Relaxed structures from a DFT study of AlCl3 adsorbed on fluorinated rutile GeO2(110), with 5.6 terminal F and 5.6 bridging F per nm²

They can include metastable forms and reference structures, such as a clean host or a free molecule. Learned potentials proposed many of the starting structures, and made any amorphous part.

A slab (AlCl3F24Ge48O84), relaxed in r2SCAN+rVV10 with the first 78 atoms held:
160
Lattice="10.6193 0 0 3.3333 10.0826 0 0 0 34" pbc="T T F"
F 0.001 0 5
F 2.326 1.68 5
F 4.652 3.361 5
F 6.977 5.042 5
F 9.302 6.722 5
F 11.627 8.402 5
F 6.473 0.841 5.663
F 8.798 2.521 5.663
F 11.123 4.201 5.662
F 2.83 5.882 5.662
F 5.155 7.562 5.662
F 7.481 9.243 5.663
Ge 0 0.001 6.717
Ge 2.326 1.681 6.717
Ge 4.651 3.361 6.717
Ge 6.977 5.042 6.717
Ge 9.302 6.722 6.717
Ge 11.627 8.403 6.717
O 8.725 0.173 6.83
O 4.22 1.508 6.831
O 11.05 1.853 6.83
O 6.546 3.189 6.831
O 2.756 3.534 6.83
O 8.871 4.869 6.831
O 5.082 5.214 6.83
O 11.197 6.55 6.83
O 7.407 6.895 6.83
O 2.903 8.23 6.83
O 9.733 8.575 6.83
O 5.228 9.91 6.83
Ge 5.31 0.001 6.934
Ge 7.635 1.681 6.933
Ge 9.961 3.361 6.933
Ge 1.667 5.042 6.933
Ge 3.992 6.722 6.933
Ge 6.318 8.403 6.933
O 6.473 0.841 8.081
O 8.798 2.521 8.082
O 11.123 4.201 8.081
O 2.829 5.882 8.081
O 5.155 7.562 8.081
O 7.48 9.243 8.081
O 0.001 0 8.687
O 2.326 1.681 8.687
O 4.651 3.361 8.687
O 6.977 5.042 8.687
O 9.302 6.722 8.687
O 11.628 8.402 8.687
Ge 1.163 0.841 9.883
Ge 3.489 2.521 9.883
Ge 5.814 4.201 9.883
Ge 8.139 5.882 9.883
Ge 10.465 7.562 9.883
Ge 12.79 9.243 9.883
O 8.341 0.704 9.957
Ge 6.473 0.841 10.008
O 4.604 0.977 9.957
O 10.666 2.385 9.957
Ge 8.798 2.521 10.009
O 6.93 2.657 9.957
O 2.373 4.065 9.957
Ge 11.123 4.201 10.009
O 9.255 4.338 9.958
O 4.698 5.745 9.957
Ge 2.83 5.882 10.008
O 11.581 6.018 9.957
O 7.023 7.426 9.957
Ge 5.155 7.562 10.008
O 3.287 7.699 9.958
O 9.349 9.106 9.957
Ge 7.481 9.243 10.008
O 5.612 9.379 9.957
O 0 0.001 11.112
O 2.326 1.681 11.112
O 4.651 3.361 11.112
O 6.976 5.042 11.112
O 9.302 6.722 11.112
O 11.627 8.403 11.112
O 6.471 0.84 11.884
O 8.794 2.518 11.884
O 11.124 4.202 11.88
O 2.834 5.885 11.884
O 5.156 7.563 11.885
O 7.481 9.243 11.884
Ge 0.001 0.002 12.992
O 8.751 0.137 13.042
O 4.192 1.546 13.041
Ge 2.325 1.68 12.99
O 11.075 1.82 13.035
O 6.519 3.225 13.042
Ge 4.65 3.361 12.99
O 2.78 3.499 13.037
O 8.847 4.903 13.035
Ge 6.978 5.042 12.992
O 5.109 5.178 13.042
O 11.171 6.583 13.037
Ge 9.301 6.722 12.99
O 7.435 6.857 13.039
O 2.877 8.267 13.042
Ge 11.627 8.402 12.99
O 9.76 8.537 13.041
O 5.201 9.948 13.039
Ge 5.308 -0.001 13.113
Ge 7.631 1.678 13.115
Ge 9.957 3.358 13.097
Ge 1.672 5.045 13.098
Ge 3.996 6.725 13.116
Ge 6.318 8.403 13.114
O 6.471 0.84 14.306
O 8.803 2.525 14.308
O 11.123 4.201 14.293
O 2.825 5.879 14.308
O 5.157 7.564 14.309
O 7.479 9.242 14.307
O 10.619 0.014 14.917
O 2.318 1.685 14.917
O 4.641 3.368 14.915
O 6.989 5.037 14.917
O 9.304 6.714 14.917
O 11.63 8.391 14.915
Ge 1.167 0.838 16.08
Ge 3.49 2.514 16.066
Ge 5.814 4.202 16.063
Ge 8.138 5.887 16.08
Ge 10.459 7.567 16.066
Ge 12.791 9.243 16.063
O 8.365 0.665 16.152
O 4.579 1.012 16.157
O 10.701 2.367 16.189
O 6.9 2.693 16.152
O 2.381 4.026 16.18
Ge 11.124 4.202 16.211
O 9.248 4.377 16.189
O 4.725 5.71 16.156
O 11.546 6.038 16.179
O 7.05 7.391 16.165
O 3.261 7.736 16.156
O 9.374 9.072 16.157
O 5.587 9.415 16.165
Ge 6.471 0.84 16.281
Ge 8.791 2.516 16.266
Ge 2.834 5.886 16.272
Ge 5.156 7.563 16.285
Ge 7.481 9.243 16.283
F 10.615 0 17.329
F 2.338 1.681 17.334
F 4.644 3.362 17.328
F 6.974 5.038 17.329
F 9.306 6.734 17.333
F 11.626 8.396 17.328
F 6.473 0.842 17.992
F 8.782 2.51 17.976
F 11.152 4.224 18.029
F 2.83 5.882 17.983
F 5.151 7.56 17.995
F 7.484 9.245 17.995
Al 10.807 3.979 19.878
Cl 11.041 1.887 20.005
Cl 8.893 4.857 19.999
Cl 1.712 5.085 20.779

A slab (AlCl3F24Ge48O84), relaxed in r2SCAN+rVV10 with the first 78 atoms held:
160
Lattice="10.6193 0 0 3.3333 10.0826 0 0 0 34" pbc="T T F"
F 0.001 0 5
F 2.326 1.68 5
F 4.652 3.361 5
F 6.977 5.042 5
F 9.302 6.722 5
F 11.627 8.402 5
F 6.473 0.841 5.663
F 8.798 2.521 5.663
F 11.123 4.201 5.662
F 2.83 5.882 5.662
F 5.155 7.562 5.662
F 7.481 9.243 5.663
Ge 0 0.001 6.717
Ge 2.326 1.681 6.717
Ge 4.651 3.361 6.717
Ge 6.977 5.042 6.717
Ge 9.302 6.722 6.717
Ge 11.627 8.403 6.717
O 8.725 0.173 6.83
O 4.22 1.508 6.831
O 11.05 1.853 6.83
O 6.546 3.189 6.831
O 2.756 3.534 6.83
O 8.871 4.869 6.831
O 5.082 5.214 6.83
O 11.197 6.55 6.83
O 7.407 6.895 6.83
O 2.903 8.23 6.83
O 9.733 8.575 6.83
O 5.228 9.91 6.83
Ge 5.31 0.001 6.934
Ge 7.635 1.681 6.933
Ge 9.961 3.361 6.933
Ge 1.667 5.042 6.933
Ge 3.992 6.722 6.933
Ge 6.318 8.403 6.933
O 6.473 0.841 8.081
O 8.798 2.521 8.082
O 11.123 4.201 8.081
O 2.829 5.882 8.081
O 5.155 7.562 8.081
O 7.48 9.243 8.081
O 0.001 0 8.687
O 2.326 1.681 8.687
O 4.651 3.361 8.687
O 6.977 5.042 8.687
O 9.302 6.722 8.687
O 11.628 8.402 8.687
Ge 1.163 0.841 9.883
Ge 3.489 2.521 9.883
Ge 5.814 4.201 9.883
Ge 8.139 5.882 9.883
Ge 10.465 7.562 9.883
Ge 12.79 9.243 9.883
O 8.341 0.704 9.957
Ge 6.473 0.841 10.008
O 4.604 0.977 9.957
O 10.666 2.385 9.957
Ge 8.798 2.521 10.009
O 6.93 2.657 9.957
O 2.373 4.065 9.957
Ge 11.123 4.201 10.009
O 9.255 4.338 9.958
O 4.698 5.745 9.957
Ge 2.83 5.882 10.008
O 11.581 6.018 9.957
O 7.023 7.426 9.957
Ge 5.155 7.562 10.008
O 3.287 7.699 9.958
O 9.349 9.106 9.957
Ge 7.481 9.243 10.008
O 5.612 9.379 9.957
O 0 0.001 11.112
O 2.326 1.681 11.112
O 4.651 3.361 11.112
O 6.976 5.042 11.112
O 9.302 6.722 11.112
O 11.627 8.403 11.112
O 6.472 0.84 11.884
O 8.794 2.518 11.884
O 11.124 4.201 11.881
O 2.834 5.885 11.884
O 5.156 7.562 11.885
O 7.481 9.243 11.884
Ge 0.001 0.001 12.992
O 8.751 0.137 13.042
O 4.192 1.546 13.041
Ge 2.325 1.68 12.99
O 11.075 1.82 13.035
O 6.52 3.224 13.042
Ge 4.651 3.361 12.99
O 2.781 3.499 13.037
O 8.847 4.903 13.035
Ge 6.978 5.042 12.992
O 5.109 5.178 13.042
O 11.171 6.583 13.037
Ge 9.302 6.721 12.99
O 7.435 6.857 13.039
O 2.877 8.267 13.042
Ge 11.627 8.402 12.99
O 9.76 8.537 13.041
O 5.201 9.948 13.039
Ge 5.309 -0.001 13.113
Ge 7.631 1.678 13.115
Ge 9.957 3.358 13.097
Ge 1.672 5.045 13.098
Ge 3.996 6.724 13.116
Ge 6.319 8.403 13.114
O 6.471 0.839 14.306
O 8.803 2.524 14.308
O 11.123 4.2 14.293
O 2.826 5.878 14.308
O 5.157 7.563 14.309
O 7.48 9.242 14.307
O 10.619 0.014 14.918
O 2.319 1.685 14.917
O 4.641 3.367 14.915
O 6.99 5.037 14.917
O 9.304 6.713 14.917
O 11.631 8.391 14.915
Ge 1.167 0.837 16.08
Ge 3.491 2.514 16.066
Ge 5.814 4.202 16.063
Ge 8.138 5.886 16.08
Ge 10.46 7.566 16.066
Ge 12.791 9.242 16.064
O 8.366 0.664 16.152
O 4.58 1.011 16.157
O 10.701 2.366 16.19
O 6.9 2.692 16.152
O 2.381 4.026 16.18
Ge 11.124 4.202 16.211
O 9.249 4.376 16.19
O 4.725 5.709 16.156
O 11.547 6.038 16.179
O 7.05 7.39 16.165
O 3.261 7.735 16.156
O 9.374 9.072 16.157
O 5.587 9.415 16.165
Ge 6.471 0.839 16.281
Ge 8.791 2.515 16.266
Ge 2.835 5.885 16.273
Ge 5.156 7.563 16.285
Ge 7.481 9.242 16.284
F 10.616 0 17.329
F 2.338 1.68 17.334
F 4.644 3.362 17.328
F 6.974 5.037 17.329
F 9.307 6.734 17.333
F 11.627 8.395 17.328
F 6.474 0.841 17.992
F 8.783 2.508 17.976
F 11.152 4.224 18.029
F 2.831 5.882 17.983
F 5.151 7.559 17.995
F 7.484 9.245 17.995
Al 10.802 3.986 19.878
Cl 11.04 1.895 20.012
Cl 8.887 4.863 19.989
Cl 1.702 5.099 20.78

A slab (AlCl3F24Ge48O84), relaxed in r2SCAN+rVV10 with the first 78 atoms held:
160
Lattice="10.6193 0 0 3.3333 10.0826 0 0 0 34" pbc="T T F"
F 0.001 0 5
F 2.326 1.68 5
F 4.652 3.361 5
F 6.977 5.042 5
F 9.302 6.722 5
F 11.627 8.402 5
F 6.473 0.841 5.663
F 8.798 2.521 5.663
F 11.123 4.201 5.662
F 2.83 5.882 5.662
F 5.155 7.562 5.662
F 7.481 9.243 5.663
Ge 0 0.001 6.717
Ge 2.326 1.681 6.717
Ge 4.651 3.361 6.717
Ge 6.977 5.042 6.717
Ge 9.302 6.722 6.717
Ge 11.627 8.403 6.717
O 8.725 0.173 6.83
O 4.22 1.508 6.831
O 11.05 1.853 6.83
O 6.546 3.189 6.831
O 2.756 3.534 6.83
O 8.871 4.869 6.831
O 5.082 5.214 6.83
O 11.197 6.55 6.83
O 7.407 6.895 6.83
O 2.903 8.23 6.83
O 9.733 8.575 6.83
O 5.228 9.91 6.83
Ge 5.31 0.001 6.934
Ge 7.635 1.681 6.933
Ge 9.961 3.361 6.933
Ge 1.667 5.042 6.933
Ge 3.992 6.722 6.933
Ge 6.318 8.403 6.933
O 6.473 0.841 8.081
O 8.798 2.521 8.082
O 11.123 4.201 8.081
O 2.829 5.882 8.081
O 5.155 7.562 8.081
O 7.48 9.243 8.081
O 0.001 0 8.687
O 2.326 1.681 8.687
O 4.651 3.361 8.687
O 6.977 5.042 8.687
O 9.302 6.722 8.687
O 11.628 8.402 8.687
Ge 1.163 0.841 9.883
Ge 3.489 2.521 9.883
Ge 5.814 4.201 9.883
Ge 8.139 5.882 9.883
Ge 10.465 7.562 9.883
Ge 12.79 9.243 9.883
O 8.341 0.704 9.957
Ge 6.473 0.841 10.008
O 4.604 0.977 9.957
O 10.666 2.385 9.957
Ge 8.798 2.521 10.009
O 6.93 2.657 9.957
O 2.373 4.065 9.957
Ge 11.123 4.201 10.009
O 9.255 4.338 9.958
O 4.698 5.745 9.957
Ge 2.83 5.882 10.008
O 11.581 6.018 9.957
O 7.023 7.426 9.957
Ge 5.155 7.562 10.008
O 3.287 7.699 9.958
O 9.349 9.106 9.957
Ge 7.481 9.243 10.008
O 5.612 9.379 9.957
O 0 0.001 11.112
O 2.326 1.681 11.112
O 4.651 3.361 11.112
O 6.976 5.042 11.112
O 9.302 6.722 11.112
O 11.627 8.403 11.112
O 6.475 0.845 11.883
O 8.797 2.523 11.885
O 11.123 4.202 11.884
O 2.828 5.883 11.885
O 5.15 7.561 11.884
O 7.479 9.245 11.881
Ge 0 0.002 12.99
O 8.751 0.138 13.04
O 4.194 1.543 13.04
Ge 2.325 1.682 12.989
O 11.078 1.817 13.037
O 6.519 3.226 13.043
Ge 4.65 3.362 12.99
O 2.783 3.497 13.037
O 8.844 4.908 13.042
Ge 6.976 5.044 12.991
O 5.107 5.179 13.04
O 11.168 6.588 13.042
Ge 9.301 6.723 12.991
O 7.432 6.862 13.032
O 2.875 8.267 13.043
Ge 11.625 8.404 12.991
O 9.756 8.542 13.032
O 5.204 9.946 13.039
Ge 5.314 0.003 13.098
Ge 7.638 1.684 13.116
Ge 9.961 3.363 13.114
Ge 12.285 5.042 13.113
Ge 3.988 6.721 13.116
Ge 6.313 8.4 13.098
O 6.468 0.837 14.308
O 8.801 2.52 14.307
O 11.124 4.201 14.307
O 2.83 5.878 14.307
O 5.16 7.566 14.308
O 7.484 9.238 14.294
O 0.007 0.002 14.916
O 2.324 1.683 14.917
O 4.647 3.356 14.916
O 6.97 5.061 14.913
O 9.291 6.737 14.919
O 11.611 8.415 14.913
Ge 1.16 0.851 16.071
Ge 3.48 2.527 16.071
O 6.903 2.701 16.137
Ge 5.811 4.206 16.061
Ge 8.14 5.88 16.075
Ge 10.466 7.561 16.075
O 3.254 7.738 16.137
Ge 12.786 9.247 16.061
O 8.362 0.672 16.17
O 4.56 0.994 16.181
O 10.689 2.353 16.166
O 2.396 4.034 16.166
O 9.228 4.377 16.156
O 4.722 5.715 16.17
O 11.552 6.056 16.156
O 7.048 7.404 16.192
O 9.361 9.076 16.192
Ge 7.483 9.239 16.213
O 5.61 9.427 16.181
Ge 6.472 0.854 16.273
Ge 8.795 2.527 16.282
Ge 11.121 4.205 16.283
Ge 2.825 5.887 16.282
Ge 5.142 7.567 16.273
F 0.008 0 17.328
F 2.321 1.687 17.339
F 4.649 3.354 17.328
F 6.971 5.031 17.321
F 9.304 6.719 17.332
F 11.64 8.405 17.321
F 6.428 0.915 17.982
F 8.785 2.532 17.993
F 11.119 4.207 17.995
F 2.823 5.898 17.993
F 5.098 7.628 17.982
F 7.511 9.2 18.035
Al 7.891 8.674 19.827
Cl 7.203 6.687 19.926
Cl 9.993 8.704 19.927
Cl 3.462 0.106 20.761

A slab (AlCl3F24Ge48O84), relaxed in r2SCAN+rVV10 with the first 78 atoms held:
160
Lattice="10.6193 0 0 3.3333 10.0826 0 0 0 34" pbc="T T F"
F 0.001 0 5
F 2.326 1.68 5
F 4.652 3.361 5
F 6.977 5.042 5
F 9.302 6.722 5
F 11.627 8.402 5
F 6.473 0.841 5.663
F 8.798 2.521 5.663
F 11.123 4.201 5.662
F 2.83 5.882 5.662
F 5.155 7.562 5.662
F 7.481 9.243 5.663
Ge 0 0.001 6.717
Ge 2.326 1.681 6.717
Ge 4.651 3.361 6.717
Ge 6.977 5.042 6.717
Ge 9.302 6.722 6.717
Ge 11.627 8.403 6.717
O 8.725 0.173 6.83
O 4.22 1.508 6.831
O 11.05 1.853 6.83
O 6.546 3.189 6.831
O 2.756 3.534 6.83
O 8.871 4.869 6.831
O 5.082 5.214 6.83
O 11.197 6.55 6.83
O 7.407 6.895 6.83
O 2.903 8.23 6.83
O 9.733 8.575 6.83
O 5.228 9.91 6.83
Ge 5.31 0.001 6.934
Ge 7.635 1.681 6.933
Ge 9.961 3.361 6.933
Ge 1.667 5.042 6.933
Ge 3.992 6.722 6.933
Ge 6.318 8.403 6.933
O 6.473 0.841 8.081
O 8.798 2.521 8.082
O 11.123 4.201 8.081
O 2.829 5.882 8.081
O 5.155 7.562 8.081
O 7.48 9.243 8.081
O 0.001 0 8.687
O 2.326 1.681 8.687
O 4.651 3.361 8.687
O 6.977 5.042 8.687
O 9.302 6.722 8.687
O 11.628 8.402 8.687
Ge 1.163 0.841 9.883
Ge 3.489 2.521 9.883
Ge 5.814 4.201 9.883
Ge 8.139 5.882 9.883
Ge 10.465 7.562 9.883
Ge 12.79 9.243 9.883
O 8.341 0.704 9.957
Ge 6.473 0.841 10.008
O 4.604 0.977 9.957
O 10.666 2.385 9.957
Ge 8.798 2.521 10.009
O 6.93 2.657 9.957
O 2.373 4.065 9.957
Ge 11.123 4.201 10.009
O 9.255 4.338 9.958
O 4.698 5.745 9.957
Ge 2.83 5.882 10.008
O 11.581 6.018 9.957
O 7.023 7.426 9.957
Ge 5.155 7.562 10.008
O 3.287 7.699 9.958
O 9.349 9.106 9.957
Ge 7.481 9.243 10.008
O 5.612 9.379 9.957
O 0 0.001 11.112
O 2.326 1.681 11.112
O 4.651 3.361 11.112
O 6.976 5.042 11.112
O 9.302 6.722 11.112
O 11.627 8.403 11.112
O 6.471 0.842 11.881
O 8.8 2.525 11.887
O 11.119 4.201 11.885
O 2.824 5.883 11.885
O 5.156 7.567 11.883
O 7.479 9.245 11.883
Ge 0 0.002 12.988
O 8.751 0.135 13.038
O 4.192 1.546 13.042
Ge 2.325 1.685 12.992
O 11.077 1.817 13.041
O 6.516 3.227 13.043
Ge 4.647 3.362 12.99
O 2.78 3.5 13.03
O 8.843 4.908 13.043
Ge 6.975 5.043 12.986
O 5.104 5.181 13.031
O 11.171 6.586 13.039
Ge 9.303 6.723 12.988
O 7.433 6.861 13.039
O 2.877 8.265 13.041
Ge 11.626 8.403 12.987
O 9.759 8.539 13.037
O 5.202 9.949 13.046
Ge 5.309 0.002 13.11
Ge 7.635 1.682 13.105
Ge 9.967 3.368 13.128
Ge 12.274 5.034 13.114
Ge 3.993 6.723 13.096
Ge 6.319 8.406 13.114
O 6.472 0.839 14.3
O 8.801 2.514 14.304
O 11.132 4.205 14.326
O 2.833 5.876 14.301
O 5.148 7.559 14.306
O 7.482 9.242 14.306
O 10.617 -0.001 14.917
O 2.318 1.709 14.921
O 4.626 3.382 14.916
O 6.961 5.056 14.904
O 9.312 6.723 14.916
O 11.63 8.396 14.916
O 8.361 0.665 16.147
Ge 1.162 0.847 16.062
Ge 3.489 2.522 16.088
O 6.898 2.692 16.126
Ge 5.818 4.199 16.058
O 9.216 4.375 16.132
Ge 8.133 5.888 16.054
Ge 10.46 7.576 16.068
Ge 12.782 9.25 16.065
O 5.584 9.424 16.139
O 4.574 1.017 16.154
O 10.686 2.354 16.185
O 2.398 4.05 16.233
O 4.715 5.717 16.184
Ge 2.838 5.883 16.214
O 11.582 6.068 16.203
O 7.044 7.396 16.162
O 3.245 7.72 16.179
O 9.371 9.076 16.158
Ge 6.468 0.845 16.272
Ge 8.785 2.52 16.254
Ge 5.157 7.576 16.268
Ge 7.477 9.251 16.276
Ge 11.102 4.21 16.386
F 2.318 1.669 17.331
F 4.69 3.355 17.317
F 6.989 5.042 17.31
F 9.3 6.734 17.324
F 11.621 8.415 17.338
F 13.948 10.074 17.329
F 6.466 0.847 17.984
F 8.733 2.497 17.967
F 5.123 7.629 17.979
F 7.472 9.249 17.988
F 2.922 5.892 18.05
Cl 10.968 4.299 18.509
F 3.033 3.482 19.284
Al 3.369 5.054 19.693
Cl 5.439 5.295 19.939
Cl 2.095 6.077 20.993

A slab (F24Ge48O84), relaxed in r2SCAN+rVV10 with the first 78 atoms held:
156
Lattice="10.6193 0 0 3.3333 10.0826 0 0 0 30" pbc="T T F"
F 0.001 0 5
F 2.326 1.68 5
F 4.652 3.361 5
F 6.977 5.042 5
F 9.302 6.722 5
F 11.627 8.402 5
F 6.473 0.841 5.663
F 8.798 2.521 5.663
F 11.123 4.201 5.662
F 2.83 5.882 5.662
F 5.155 7.562 5.662
F 7.481 9.243 5.663
Ge 0 0.001 6.717
Ge 2.326 1.681 6.717
Ge 4.651 3.361 6.717
Ge 6.977 5.042 6.717
Ge 9.302 6.722 6.717
Ge 11.627 8.403 6.717
O 8.725 0.173 6.83
O 4.22 1.508 6.831
O 11.05 1.853 6.83
O 6.546 3.189 6.831
O 2.756 3.534 6.83
O 8.871 4.869 6.831
O 5.082 5.214 6.83
O 11.197 6.55 6.83
O 7.407 6.895 6.83
O 2.903 8.23 6.83
O 9.733 8.575 6.83
O 5.228 9.91 6.83
Ge 5.31 0.001 6.934
Ge 7.635 1.681 6.933
Ge 9.961 3.361 6.933
Ge 1.667 5.042 6.933
Ge 3.992 6.722 6.933
Ge 6.318 8.403 6.933
O 6.473 0.841 8.081
O 8.798 2.521 8.082
O 11.123 4.201 8.081
O 2.829 5.882 8.081
O 5.155 7.562 8.081
O 7.48 9.243 8.081
O 0.001 0 8.687
O 2.326 1.681 8.687
O 4.651 3.361 8.687
O 6.977 5.042 8.687
O 9.302 6.722 8.687
O 11.628 8.402 8.687
Ge 1.163 0.841 9.883
Ge 3.489 2.521 9.883
Ge 5.814 4.201 9.883
Ge 8.139 5.882 9.883
Ge 10.465 7.562 9.883
Ge 12.79 9.243 9.883
O 8.341 0.704 9.957
Ge 6.473 0.841 10.008
O 4.604 0.977 9.957
O 10.666 2.385 9.957
Ge 8.798 2.521 10.009
O 6.93 2.657 9.957
O 2.373 4.065 9.957
Ge 11.123 4.201 10.009
O 9.255 4.338 9.958
O 4.698 5.745 9.957
Ge 2.83 5.882 10.008
O 11.581 6.018 9.957
O 7.023 7.426 9.957
Ge 5.155 7.562 10.008
O 3.287 7.699 9.958
O 9.349 9.106 9.957
Ge 7.481 9.243 10.008
O 5.612 9.379 9.957
O 0 0.001 11.112
O 2.326 1.681 11.112
O 4.651 3.361 11.112
O 6.976 5.042 11.112
O 9.302 6.722 11.112
O 11.627 8.403 11.112
O 6.473 0.841 11.884
O 8.798 2.521 11.885
O 11.123 4.201 11.885
O 2.829 5.882 11.885
O 5.155 7.562 11.884
O 7.481 9.243 11.884
Ge 0 0.001 12.988
O 8.751 0.137 13.039
O 4.194 1.545 13.039
Ge 2.326 1.681 12.988
O 11.077 1.817 13.039
O 6.519 3.225 13.039
Ge 4.651 3.361 12.988
O 2.783 3.498 13.039
O 8.845 4.905 13.039
Ge 6.976 5.042 12.988
O 5.108 5.178 13.039
O 11.17 6.586 13.039
Ge 9.302 6.722 12.988
O 7.434 6.858 13.039
O 2.876 8.266 13.039
Ge 11.627 8.403 12.988
O 9.759 8.539 13.039
O 5.202 9.947 13.039
Ge 5.31 0.001 13.112
Ge 7.635 1.681 13.112
Ge 9.961 3.361 13.112
Ge 1.667 5.041 13.112
Ge 3.992 6.722 13.111
Ge 6.318 8.403 13.111
O 6.473 0.841 14.308
O 8.798 2.521 14.308
O 11.123 4.201 14.308
O 2.829 5.882 14.308
O 5.155 7.562 14.307
O 7.481 9.243 14.307
O 10.619 0.002 14.913
O 2.325 1.682 14.913
O 4.651 3.361 14.913
O 6.977 5.04 14.913
O 9.303 6.722 14.913
O 11.627 8.403 14.913
Ge 1.163 0.841 16.06
Ge 3.488 2.521 16.061
Ge 5.814 4.201 16.061
Ge 8.139 5.882 16.06
Ge 10.465 7.562 16.061
Ge 12.79 9.243 16.061
O 8.367 0.668 16.166
O 4.578 1.014 16.165
O 10.693 2.349 16.165
O 6.903 2.694 16.166
O 2.398 4.029 16.164
O 9.229 4.374 16.165
O 4.724 5.709 16.163
O 11.554 6.054 16.164
O 7.05 7.39 16.163
O 3.26 7.735 16.164
O 9.375 9.07 16.164
O 5.586 9.416 16.163
Ge 6.473 0.841 16.277
Ge 8.798 2.521 16.277
Ge 11.123 4.202 16.277
Ge 2.83 5.882 16.275
Ge 5.155 7.562 16.274
Ge 7.48 9.243 16.276
F 0.001 0 17.331
F 2.326 1.681 17.331
F 4.651 3.362 17.332
F 6.976 5.042 17.331
F 9.302 6.722 17.331
F 11.627 8.403 17.332
F 6.472 0.84 17.994
F 8.798 2.521 17.994
F 11.124 4.202 17.994
F 2.831 5.883 17.992
F 5.157 7.563 17.991
F 7.478 9.241 17.992
